Relaxed crystal structures

BiRhO3 (Pnma), relaxed in r2SCAN:
{"group": "Pnma", "cell": {"a": 5.853, "b": 7.757, "c": 5.361}, "sites": [["Bi", "4c", 0.063, 0.25, 0.4846], ["Rh", "4a", 0, 0, 0], ["O", "4c", 0.4589, 0.25, 0.6179], ["O", "8d", 0.1865, 0.5428, 0.6723]]}

BiAuO3 (Pnma), relaxed in r2SCAN:
{"group": "Pnma", "cell": {"a": 9.842, "b": 6.356, "c": 5.216}, "sites": [["Bi", "4c", 0.3028, 0.25, -0.0016], ["Au", "4a", 0, 0, 0], ["O", "4c", 1.0851, 0.25, -0.1686], ["O", "8d", 0.1744, -0.0076, 0.1896]]}

LaAuO3 (Pnma), relaxed in r2SCAN:
{"group": "Pnma", "cell": {"a": 7.302, "b": 7.117, "c": 5.697}, "sites": [["La", "4c", 0.3888, 0.25, 0.0297], ["Au", "4a", 0, 0, 0], ["O", "4c", 1.0693, 0.25, -0.1406], ["O", "8d", 0.1333, 0.0483, 0.3005]]}

LaAgO3 (Pnma), relaxed in r2SCAN:
{"group": "Pnma", "cell": {"a": 6.817, "b": 7.421, "c": 5.632}, "sites": [["La", "4c", 0.399, 0.25, 0.0251], ["Ag", "4a", 0, 0, 0], ["O", "4c", 0.057, 0.25, -0.1301], ["O", "8d", 0.1507, 0.0501, 0.2977]]}

YAuO3 (Pnma), relaxed in r2SCAN:
{"group": "Pnma", "cell": {"a": 6.964, "b": 6.884, "c": 5.586}, "sites": [["Y", "4c", 0.4053, 0.25, 0.011], ["Au", "4a", 0, 0, 0], ["O", "4c", 0.0904, 0.25, -0.1481], ["O", "8d", 0.1281, 0.0486, 0.3131]]}

BiAuO3 (Pnma), relaxed in r2SCAN:
{"group": "Pnma", "cell": {"a": 7.616, "b": 6.957, "c": 5.644}, "sites": [["Bi", "4c", 0.4106, 0.25, 0.0138], ["Au", "4a", 0, 0, 0], ["O", "4c", 0.068, 0.25, -0.1556], ["O", "8d", 0.1136, 0.0477, 0.3125]]}

TlAuO3 (Pnma), relaxed in r2SCAN:
{"group": "Pnma", "cell": {"a": 6.953, "b": 6.856, "c": 6.151}, "sites": [["Tl", "4c", 0.4571, 0.25, -0.0289], ["Au", "4a", 0, 0, 0], ["O", "4c", 0.1168, 0.25, -0.1002], ["O", "8d", 0.0941, 0.0331, 0.3016]]}

BiAuO3 (Pnma), relaxed in r2SCAN:
{"group": "Pnma", "cell": {"a": 6.201, "b": 7.086, "c": 6.685}, "sites": [["Bi", "4c", 0.5263, 0.25, -0.0294], ["Au", "4a", 0, 0, 0], ["O", "4c", 0.1559, 0.25, -0.0508], ["O", "8d", 0.0363, 0.0264, 0.2933]]}
